Relaxed point defects in Cu2In2SeS3 (C2)

Each is one defect in a periodic cell, named by the atoms that it adds and removes. Nearby atoms may have rearranged, and its site needn't be the most stable one. Unless it was free, the lattice is the bulk crystal's, which may come from another functional.

One interstitial Mg atom (Cu12In12MgS18Se6), loosely relaxed in r2SCAN:
49
Lattice="-3.8115 8.3863 -5.008 3.8115 8.3863 5.008 4.9406 0 -10.0207" pbc="T T T"
Cu 1.882 8.426 -13.077
S 2.667 6.986 -11.466
Se 4.9 10.1 -10.067
In 3.158 8.337 -9.41
In 3.106 2.725 -9.28
In 3.085 13.879 -9.349
S 1.165 4.16 -8.667
S 1.131 9.599 -8.712
Cu -0.668 8.254 -8.133
Cu 5.672 11.226 -8.017
Cu 5.395 5.678 -7.94
S 3.762 1.136 -7.478
S 3.517 6.834 -7.463
S 3.784 12.402 -7.47
Cu 1.917 11.059 -7.152
Cu 1.685 5.556 -6.952
S 0.151 12.398 -6.622
S 6.253 4.189 -6.384
S 0.001 6.961 -6.364
S 6.345 9.856 -6.315
In 4.521 8.292 -5.703
In 4.577 14.039 -5.684
In 4.382 2.678 -5.623
Se 2.485 4.33 -5.022
Se 2.541 9.891 -5.022
Se 2.415 15.206 -4.96
Mg 1.819 12.667 -4.789
In 0.601 2.677 -4.377
In 0.595 8.279 -4.348
S 4.995 6.946 -3.659
S -1.293 9.763 -3.668
S -1.266 4.138 -3.595
Cu 3.226 5.628 -3.049
Cu 3.383 11.036 -2.988
S 1.305 1.145 -2.547
S 1.346 6.812 -2.484
S 1.504 12.18 -2.37
Cu -0.656 11.333 -2.094
Cu -0.527 5.58 -1.982
Cu 5.761 8.203 -1.906
S 3.991 9.595 -1.336
In 2.042 2.688 -0.751
In 1.881 8.446 -0.666
In 1.973 13.847 -0.634
Se 0.092 4.317 0.023
Se 0.052 15.487 -0.014
In 3.041 5.217 1.162
S 1.935 7.459 1.582
Cu 3.218 8.508 3.11

One interstitial Mg atom (Cu12In12MgS18Se6, charge +1, atomic moments summing to 0.8 μB), relaxed in r2SCAN:
49
Lattice="-3.8115 8.3863 -5.008 3.8115 8.3863 5.008 4.9406 0 -10.0207" pbc="T T T"
Cu 1.837 8.443 -13.061
S 2.715 7.059 -11.454
In 3.147 8.398 -9.37
In 3.037 2.701 -9.318
In 3.066 13.872 -9.32
S 1.112 9.668 -8.679
Cu -0.649 8.259 -8.131
Cu 5.51 5.661 -8.017
Cu 5.639 11.243 -7.982
S 3.722 1.158 -7.488
S 3.608 6.812 -7.51
S 3.745 12.422 -7.395
Cu 1.833 11.102 -7.085
Cu 1.747 5.574 -6.986
S 6.259 4.178 -6.358
S 0.024 6.951 -6.383
S 6.314 9.79 -6.353
S 0.073 12.484 -6.397
In 4.488 8.248 -5.676
In 4.629 14.153 -5.7
In 4.356 2.694 -5.641
Se 2.485 4.356 -4.999
Se 2.521 9.864 -5.019
Se 2.429 15.255 -4.982
Mg 2.144 12.671 -4.89
In 0.582 2.717 -4.375
In 0.573 8.252 -4.341
S -1.311 9.74 -3.657
S 4.929 12.574 -3.689
S -1.312 4.157 -3.609
S 4.976 6.931 -3.623
Cu 3.233 5.587 -2.999
Cu 3.325 11.054 -3.002
S 1.29 1.125 -2.587
S 1.339 6.793 -2.482
S 1.416 12.311 -2.492
Cu -0.66 11.296 -2.072
Cu -0.547 5.579 -1.999
Cu 5.713 8.251 -1.908
S 3.951 9.657 -1.348
In 1.928 2.601 -0.745
In 1.91 8.397 -0.668
In 1.958 13.892 -0.642
Se 0.035 4.288 0.001
Se 0.024 10.083 -0.029
Se 0.032 15.492 0.019
In 3.108 4.975 1.124
S 2.234 7.265 1.503
Cu 3.205 8.503 3.133

One interstitial Co atom (CoCu12In12S18Se6, charge +3, atomic moments summing to 3.8 μB), loosely relaxed in r2SCAN:
49
Lattice="-3.8115 8.3863 -5.008 3.8115 8.3863 5.008 4.9406 0 -10.0207" pbc="T T T"
Cu 1.76 8.328 -13.123
S 2.454 6.842 -11.526
S 2.487 12.51 -11.453
In 3.127 8.27 -9.652
In 3.035 2.668 -9.418
In 3.074 13.804 -9.388
S 1.119 9.696 -8.708
Cu 5.643 5.561 -8.096
Cu 5.633 11.149 -8.068
Cu -0.662 8.381 -8.036
S 3.688 1.112 -7.576
S 3.666 6.783 -7.583
S 3.715 12.278 -7.534
Co 1.867 8.204 -7.125
Cu 1.776 5.552 -7.037
Cu 1.79 11.134 -7.043
S 0.001 6.918 -6.379
S 6.328 9.694 -6.448
S 0.019 12.459 -6.437
In 4.345 2.718 -5.812
In 4.348 13.824 -5.682
In 4.537 8.214 -5.614
Se 2.464 4.298 -5.052
Se 2.418 9.74 -5.107
Se 2.482 15.488 -5.021
In 0.579 2.631 -4.443
In 0.563 13.849 -4.43
In 0.442 8.225 -4.228
S 4.91 12.465 -3.671
S 4.947 6.832 -3.618
S -1.433 9.719 -3.646
Cu 3.145 5.529 -3.052
Cu 3.154 11.146 -3.042
S 1.235 12.285 -2.607
S 1.235 1.156 -2.548
S 1.243 6.68 -2.497
Cu -0.689 11.178 -2.054
Cu -0.691 5.527 -2.049
Cu 5.614 8.322 -2.021
S 3.838 9.657 -1.465
In 1.878 2.687 -0.692
In 1.936 8.234 -0.673
In 1.829 13.74 -0.692
Se 0.058 9.932 -0.077
Se 0 15.455 -0.079
Se -0.025 4.309 -0.033
S 2.48 12.453 1.329
S 2.468 6.895 1.352
Cu 3.153 8.359 2.961

One interstitial Co atom (CoCu12In12S18Se6, charge +1, atomic moments summing to 1.9 μB), loosely relaxed in r2SCAN:
49
Lattice="-3.8115 8.3863 -5.008 3.8115 8.3863 5.008 4.9406 0 -10.0207" pbc="T T T"
Cu 1.805 8.361 -13.081
S 2.47 6.924 -11.418
S 2.458 12.503 -11.392
Se 4.911 15.502 -10.034
In 3.194 2.644 -9.683
In 3.03 8.248 -9.369
In 3.027 13.862 -9.378
S 1.141 9.676 -8.575
Cu 5.596 11.172 -8.099
Cu 5.603 5.572 -8.015
Cu -0.66 8.39 -7.992
S 3.704 6.747 -7.498
S 3.703 12.33 -7.538
S 3.698 1.142 -7.427
Cu 1.782 5.626 -6.963
Cu 1.82 11.146 -6.975
S 6.287 9.628 -6.556
S 0.008 6.943 -6.353
S 0.043 12.496 -6.424
In 4.367 13.867 -5.718
In 4.425 2.657 -5.571
In 4.37 8.268 -5.645
Se 2.468 4.278 -5.025
Se 2.492 9.915 -4.969
Se 2.474 15.47 -4.952
In 0.574 13.814 -4.378
In 0.542 2.718 -4.287
In 0.559 8.314 -4.348
S 4.927 6.909 -3.622
S -1.378 9.729 -3.626
S 4.832 12.604 -3.588
Cu 3.152 5.576 -3.029
Cu 3.088 11.211 -2.963
Co 5.569 10.695 -2.687
S 1.232 1.152 -2.498
S 1.245 6.753 -2.538
S 1.181 12.348 -2.461
Cu -0.68 5.623 -2.029
Cu -0.721 11.169 -1.986
Cu 5.605 8.278 -1.917
S 3.809 9.714 -1.311
In 1.967 2.673 -0.669
In 1.859 8.218 -0.633
In 1.9 13.9 -0.642
Se 0.075 4.368 -0.051
Se -0.022 9.882 -0.031
S 2.459 6.853 1.355
S 2.428 12.53 1.382
Cu 3.162 8.311 2.952

One interstitial Co atom (CoCu12In12S18Se6, charge -1, atomic moments summing to 1.9 μB), loosely relaxed in r2SCAN:
49
Lattice="-3.8115 8.3863 -5.008 3.8115 8.3863 5.008 4.9406 0 -10.0207" pbc="T T T"
Cu 1.765 8.534 -13.211
S 2.756 7.022 -11.863
S 2.505 12.444 -11.43
Se 4.914 4.403 -10.052
Se 4.662 9.658 -9.928
In 3.026 13.868 -9.467
In 2.995 2.79 -9.36
In 2.492 7.778 -9.323
Co 0.417 6.223 -8.705
S 1.082 9.866 -8.556
Cu 5.551 11.051 -8.159
Cu 5.675 5.552 -8.012
Cu -0.682 8.47 -8.001
S 3.734 12.38 -7.588
S 3.695 1.236 -7.523
S 3.847 6.728 -7.356
Cu 1.835 11.276 -6.956
Cu 1.94 5.552 -6.847
S 0.019 6.892 -6.416
S 6.29 9.791 -6.375
S 0.038 12.577 -6.344
In 4.676 14.033 -6.036
In 4.387 2.697 -5.617
In 4.412 8.331 -5.619
Se 2.496 9.966 -4.989
Se 2.411 15.529 -4.953
Se 2.479 4.295 -4.885
In 0.567 2.623 -4.407
In 0.574 8.331 -4.378
In 0.534 13.901 -4.291
S -1.326 9.808 -3.696
S 5.006 6.946 -3.611
S 4.88 12.491 -3.439
Cu 3.243 5.648 -2.971
Cu 3.101 11.166 -2.919
S 1.324 6.787 -2.566
S 1.206 1.212 -2.461
S 1.177 12.326 -2.444
Cu -0.541 5.504 -2.177
Cu 5.629 8.426 -1.983
Cu -0.651 11.039 -1.869
S 3.756 9.624 -1.353
In 1.899 2.79 -0.668
In 1.744 8.282 -0.597
In 1.893 13.852 -0.608
Se -0.019 15.511 -0.08
S 2.437 12.39 1.326
S 2.428 6.945 1.407
Cu 3.084 8.444 2.995

One interstitial Co atom (CoCu12In12S18Se6, charge -3), loosely relaxed in r2SCAN:
49
Lattice="-3.8115 8.3863 -5.008 3.8115 8.3863 5.008 4.9406 0 -10.0207" pbc="T T T"
Cu 1.846 8.38 -12.961
S 2.372 6.873 -11.303
S 2.543 12.555 -11.337
Se 4.73 9.778 -9.879
Se 4.901 15.547 -9.939
In 3.083 2.652 -9.535
In 3.058 13.904 -9.274
In 2.674 8.137 -9.164
S 1.065 10.033 -8.665
Cu -0.823 8.645 -8.261
Cu 5.489 11.229 -8.05
Cu 5.802 5.6 -8.026
S 0.527 6.9 -7.733
S 3.752 1.269 -7.574
S 3.868 6.633 -7.503
S 3.691 12.481 -7.34
Cu 1.969 5.334 -6.97
Cu 1.778 11.319 -6.904
S 6.222 9.682 -6.492
S 0.04 12.657 -6.211
In 4.329 2.839 -5.735
In 4.303 8.267 -5.708
In -1.595 5.871 -5.61
In 4.15 14.045 -5.315
Se 2.29 15.885 -5.344
Se 2.275 9.711 -5.088
Se 2.396 4.353 -4.87
In 0.239 7.898 -4.668
In 0.408 2.733 -4.331
In 0.843 14 -4.149
S 4.866 6.945 -3.682
S -1.345 9.743 -3.566
S 4.95 12.248 -3.594
Cu 3.076 10.963 -3.176
Cu 3.111 5.674 -2.851
Co 2.983 13.53 -2.875
S 1.195 1.292 -2.418
S 1.181 6.82 -2.443
Cu 5.524 8.645 -2.308
S 1.328 12.16 -2.314
Cu -0.736 5.625 -1.975
Cu -0.668 11.117 -1.883
S 3.707 9.716 -1.327
In 1.784 8.275 -0.563
In 1.99 2.766 -0.527
Se 0.031 4.36 0.016
S 2.579 6.948 1.417
S 2.345 12.557 1.419
Cu 3.141 8.41 3.1

One interstitial Co atom (CoCu12In12S18Se6, charge -2, atomic moments summing to 1.1 μB), loosely relaxed in r2SCAN:
49
Lattice="-3.8115 8.3863 -5.008 3.8115 8.3863 5.008 4.9406 0 -10.0207" pbc="T T T"
Cu 1.807 8.407 -12.985
S 2.417 6.924 -11.336
S 2.537 12.579 -11.331
Se 4.941 15.526 -9.951
Se 4.792 9.832 -9.883
In 3.104 2.624 -9.52
In 3.074 13.902 -9.261
In 2.764 8.196 -9.214
S 1.084 10.005 -8.687
Cu -0.813 8.677 -8.323
Cu 5.786 5.611 -8.011
Cu 5.493 11.233 -7.998
S 0.52 6.915 -7.75
S 3.693 1.247 -7.537
S 3.847 6.654 -7.533
S 3.7 12.488 -7.318
Cu 1.939 5.319 -7.024
Cu 1.805 11.293 -6.928
S 6.228 9.662 -6.468
S 0.023 12.602 -6.297
In 4.338 2.847 -5.739
In 4.289 8.25 -5.7
In -1.496 5.914 -5.466
In 4.249 14.076 -5.327
Se 2.254 15.775 -5.311
Se 2.249 9.706 -5.091
Se 2.388 4.363 -4.915
In 0.253 7.958 -4.55
In 0.426 2.747 -4.326
In 0.739 13.952 -4.269
S 4.875 6.939 -3.685
S 4.909 12.214 -3.673
S -1.362 9.77 -3.537
Cu 2.989 10.955 -3.166
Cu 3.119 5.667 -2.908
Co 3.035 13.475 -2.707
S 1.222 12.261 -2.466
S 1.202 1.276 -2.438
S 1.209 6.806 -2.413
Cu 5.472 8.604 -2.249
Cu -0.717 5.623 -1.957
Cu -0.687 11.128 -1.845
S 3.686 9.751 -1.336
In 1.811 8.274 -0.552
In 1.972 2.741 -0.539
Se 0.025 4.353 0.034
S 2.573 6.945 1.429
S 2.353 12.543 1.46
Cu 3.153 8.395 3.108

One interstitial Co atom (CoCu12In12S18Se6, atomic moments summing to 1.1 μB), loosely relaxed in r2SCAN:
49
Lattice="-3.8115 8.3863 -5.008 3.8115 8.3863 5.008 4.9406 0 -10.0207" pbc="T T T"
Cu 1.795 8.491 -13.168
S 2.639 6.979 -11.709
S 2.496 12.474 -11.43
Se 4.681 9.677 -9.943
In 3.023 13.891 -9.466
In 3.051 2.77 -9.387
In 2.557 7.856 -9.3
Co 0.374 6.177 -8.707
S 1.078 9.808 -8.583
S 1.117 4.123 -8.489
Cu 5.577 11.055 -8.161
Cu 5.676 5.575 -8.031
Cu -0.678 8.425 -7.986
S 3.702 12.327 -7.634
S 3.708 1.226 -7.535
S 3.804 6.726 -7.399
Cu 1.803 11.236 -6.973
Cu 1.906 5.554 -6.841
S 0.024 6.905 -6.374
S 6.298 9.778 -6.387
S 0.046 12.579 -6.354
In 4.555 13.927 -6.029
In 4.392 2.694 -5.643
In 4.403 8.339 -5.643
Se 2.507 9.975 -4.994
Se 2.447 15.559 -4.983
Se 2.491 4.289 -4.893
In 0.566 2.638 -4.384
In 0.597 8.351 -4.353
In 0.555 13.9 -4.303
S -1.326 9.786 -3.67
S 4.981 6.956 -3.63
Cu 3.224 5.65 -2.983
Cu 3.127 11.203 -2.936
S 1.295 6.788 -2.552
S 1.225 1.21 -2.457
S 1.184 12.33 -2.454
Cu -0.587 5.544 -2.13
Cu 5.616 8.453 -2.021
Cu -0.666 11.065 -1.874
S 3.766 9.66 -1.356
In 1.922 2.775 -0.655
In 1.768 8.292 -0.603
In 1.887 13.849 -0.611
Se -0.003 15.518 -0.056
Se 0.002 4.4 -0.033
S 2.438 12.425 1.347
S 2.458 6.954 1.4
Cu 3.106 8.44 3.008

One interstitial Co atom (CoCu12In12S18Se6, charge +2, atomic moments summing to 2.9 μB), loosely relaxed in r2SCAN:
49
Lattice="-3.8115 8.3863 -5.008 3.8115 8.3863 5.008 4.9406 0 -10.0207" pbc="T T T"
Cu 1.779 8.338 -13.117
S 2.448 6.824 -11.535
S 2.489 12.511 -11.452
In 3.111 8.231 -9.643
In 3.035 2.661 -9.422
In 3.074 13.807 -9.391
S 1.075 9.718 -8.743
Cu 5.638 5.561 -8.096
Cu 5.617 11.143 -8.069
Cu -0.675 8.384 -8.034
S 3.692 1.116 -7.58
S 3.675 6.784 -7.546
S 3.69 12.27 -7.538
Co 1.85 8.24 -7.24
Cu 1.788 5.569 -7.034
Cu 1.77 11.066 -7.026
S 0.028 6.934 -6.384
S 6.318 9.691 -6.448
S 0.024 12.451 -6.424
In 4.342 2.73 -5.823
In 4.333 13.814 -5.692
In 4.521 8.213 -5.603
Se 2.461 9.764 -5.072
Se 2.459 4.303 -5.047
Se 2.472 15.476 -5.017
In 0.572 2.635 -4.442
In 0.551 13.848 -4.419
In 0.495 8.227 -4.241
S -1.397 9.705 -3.651
S 4.924 12.475 -3.667
S 4.965 6.834 -3.609
Cu 3.162 5.522 -3.046
Cu 3.16 11.16 -3.039
S 1.236 12.292 -2.596
S 1.227 1.162 -2.541
S 1.249 6.673 -2.492
Cu -0.688 5.509 -2.06
Cu -0.683 11.172 -2.053
Cu 5.618 8.332 -2.01
S 3.83 9.662 -1.453
In 1.889 2.681 -0.681
In 1.925 8.247 -0.676
In 1.854 13.766 -0.707
Se 0.024 9.917 -0.073
Se 0.015 15.458 -0.071
Se -0.023 4.305 -0.034
S 2.463 12.448 1.315
S 2.453 6.903 1.354
Cu 3.148 8.357 2.975
